Relaxed structures: In0.1875Al0.8125N/Al0.3125Ga0.6875N on AlN(0001)

Each layer is strained to the substrate's lattice, and an alloy is one quasirandom cell.

A superlattice of the two layers (Al27Ga15In6N48), relaxed in r2SCAN:
96
Lattice="6.204 0 0 -3.102 5.3728 0 0 0 31.1111" pbc="T T T"
N 1.536 0.755 0.525
N 4.67 0.752 0.461
N -0.001 3.699 0.613
N 3.103 3.718 0.665
In 3.113 1.761 1.348
Al -1.532 4.489 1.283
Al 1.533 4.497 1.266
In -0.01 1.777 1.4
N -1.426 4.566 3.194
N 1.426 4.572 3.184
N 3.104 1.659 3.455
N -0.001 1.792 3.535
Al 1.562 0.87 4.035
Al 4.644 0.871 4.04
Al 0.002 3.629 3.96
In 3.099 3.639 4.005
N 1.555 0.875 5.932
N 4.651 0.874 5.934
N 0.002 3.605 5.875
N 3.103 3.583 6.107
Al 0.001 1.8 6.509
Al 3.102 1.771 6.575
Al -1.532 4.475 6.581
Al 1.534 4.475 6.584
N 0.001 1.808 8.41
N -1.539 4.47 8.443
N 1.54 4.47 8.445
N 3.102 1.794 8.461
Al 1.544 0.887 9.02
Al 4.66 0.888 9.02
Al 0 3.591 9.066
Al 3.103 3.6 9.058
N 1.536 0.763 10.855
N 4.668 0.764 10.855
N -0.001 3.696 10.946
N 3.102 3.713 10.972
Al -1.536 4.49 11.614
Al 1.535 4.49 11.612
In 3.102 1.772 11.713
In 0 1.785 11.76
N -1.429 4.559 13.536
N 1.426 4.559 13.532
N 3.101 1.657 13.818
N -0.001 1.793 13.888
Al 0 3.627 14.317
Al 1.556 0.862 14.382
Al 4.646 0.861 14.378
In 3.099 3.638 14.372
N 0.001 3.596 16.249
N 1.517 0.844 16.268
N 4.686 0.84 16.261
N 3.099 3.611 16.474
Ga 3.104 1.745 16.942
Al -0.004 1.784 16.865
Al -1.53 4.473 16.951
Al 1.528 4.476 16.961
N -0.036 1.771 18.766
N -1.534 4.479 18.813
N 1.535 4.518 18.833
N 3.135 1.754 18.876
Ga 1.535 0.897 19.49
Al 4.667 0.894 19.478
Ga 0.001 3.565 19.491
Ga 3.102 3.584 19.462
N 1.514 0.916 21.428
N 4.697 0.917 21.366
N 0.002 3.538 21.427
N 3.104 3.583 21.398
Al -0.005 1.787 22.058
Ga 3.112 1.786 22.05
Ga -1.548 4.477 22.066
Ga 1.552 4.486 22.052
N -0.003 1.793 23.938
N 3.104 1.79 23.994
N -1.548 4.48 24
N 1.548 4.483 23.988
Ga 1.542 0.904 24.656
Ga 4.661 0.901 24.658
Ga 0.002 3.575 24.657
Ga 3.099 3.585 24.654
N 1.515 0.886 26.604
N 4.688 0.883 26.6
N 0.002 3.582 26.61
N 3.099 3.624 26.592
Al -0.003 1.801 27.218
Ga 3.104 1.803 27.231
Al -1.551 4.476 27.192
Al 1.55 4.478 27.203
N -0.036 1.789 29.099
N -1.554 4.469 29.061
N 1.551 4.508 29.079
N 3.134 1.793 29.174
Ga 1.538 0.886 29.741
Al 4.663 0.882 29.733
Ga 0 3.599 29.773
Ga 3.1 3.615 29.804

A superlattice of the two layers (Al27Ga17In4N48), relaxed in r2SCAN:
96
Lattice="6.204 0 0 -3.102 5.3728 0 0 0 31.1111" pbc="T T T"
N 3.105 1.65 0.662
N -0.003 1.793 0.693
N -1.43 4.552 0.676
N 1.428 4.557 0.666
Al 1.555 0.899 1.336
Al 4.65 0.899 1.341
Al 0 3.589 1.332
In 3.098 3.581 1.386
N 0.002 3.59 3.244
N 1.555 0.905 3.259
N 4.65 0.903 3.262
N 3.102 3.588 3.484
Al 0.001 1.804 3.886
Al 3.102 1.781 3.946
Al -1.529 4.492 3.925
Al 1.531 4.491 3.928
N 0.001 1.812 5.79
N 3.102 1.799 5.836
N -1.537 4.485 5.802
N 1.538 4.485 5.804
Al 1.545 0.894 6.404
Al 4.66 0.895 6.403
Al 0 3.603 6.436
Al 3.103 3.612 6.421
N 1.535 0.771 8.244
N 4.669 0.771 8.244
N 0 3.702 8.33
N 3.102 3.722 8.35
Al -1.536 4.496 9.005
Al 1.536 4.496 9.003
In 3.102 1.783 9.104
In 0 1.792 9.159
N -1.43 4.561 10.941
N 1.429 4.561 10.937
N 3.101 1.661 11.215
N 0 1.792 11.298
Al 0 3.628 11.725
Al 1.56 0.865 11.796
Al 4.643 0.864 11.792
In 3.1 3.639 11.787
N 1.553 0.866 13.699
N 4.65 0.863 13.692
N 0.001 3.598 13.66
N 3.099 3.574 13.9
Al -0.003 1.784 14.28
Al 3.104 1.751 14.349
Al -1.532 4.474 14.366
Al 1.531 4.477 14.376
N 3.135 1.746 16.238
N -0.035 1.765 16.188
N -1.535 4.473 16.235
N 1.537 4.511 16.255
Ga 1.543 0.894 16.905
Al 4.661 0.892 16.894
Ga 0.002 3.559 16.915
Ga 3.102 3.567 16.877
N 4.693 0.912 18.794
N 3.104 3.574 18.824
N 1.516 0.911 18.855
N 0.002 3.532 18.859
Al -0.005 1.781 19.492
Ga 3.111 1.78 19.493
Ga -1.55 4.47 19.501
Ga 1.553 4.479 19.489
N -0.003 1.787 21.383
N 3.104 1.785 21.445
N -1.549 4.471 21.447
N 1.55 4.473 21.436
Ga 1.542 0.895 22.106
Ga 4.662 0.892 22.11
Ga 0.002 3.569 22.115
Ga 3.1 3.579 22.12
N 1.515 0.877 24.062
N 4.688 0.873 24.058
N 0.002 3.578 24.084
N 3.099 3.617 24.073
Al -0.003 1.789 24.682
Ga 3.104 1.786 24.697
Al -1.55 4.475 24.677
Al 1.549 4.478 24.689
N -0.036 1.771 26.564
N 3.133 1.771 26.645
N -1.551 4.478 26.563
N 1.549 4.517 26.585
Al 4.666 0.896 27.249
Ga -0.001 3.573 27.25
Ga 1.535 0.897 27.26
Ga 3.1 3.59 27.269
N 4.702 0.921 29.144
N 1.506 0.921 29.205
N 0.001 3.535 29.199
N 3.103 3.587 29.222
Ga 3.111 1.768 29.839
Ga 1.533 4.499 29.846
Al -0.007 1.79 29.869
Ga -1.531 4.491 29.858
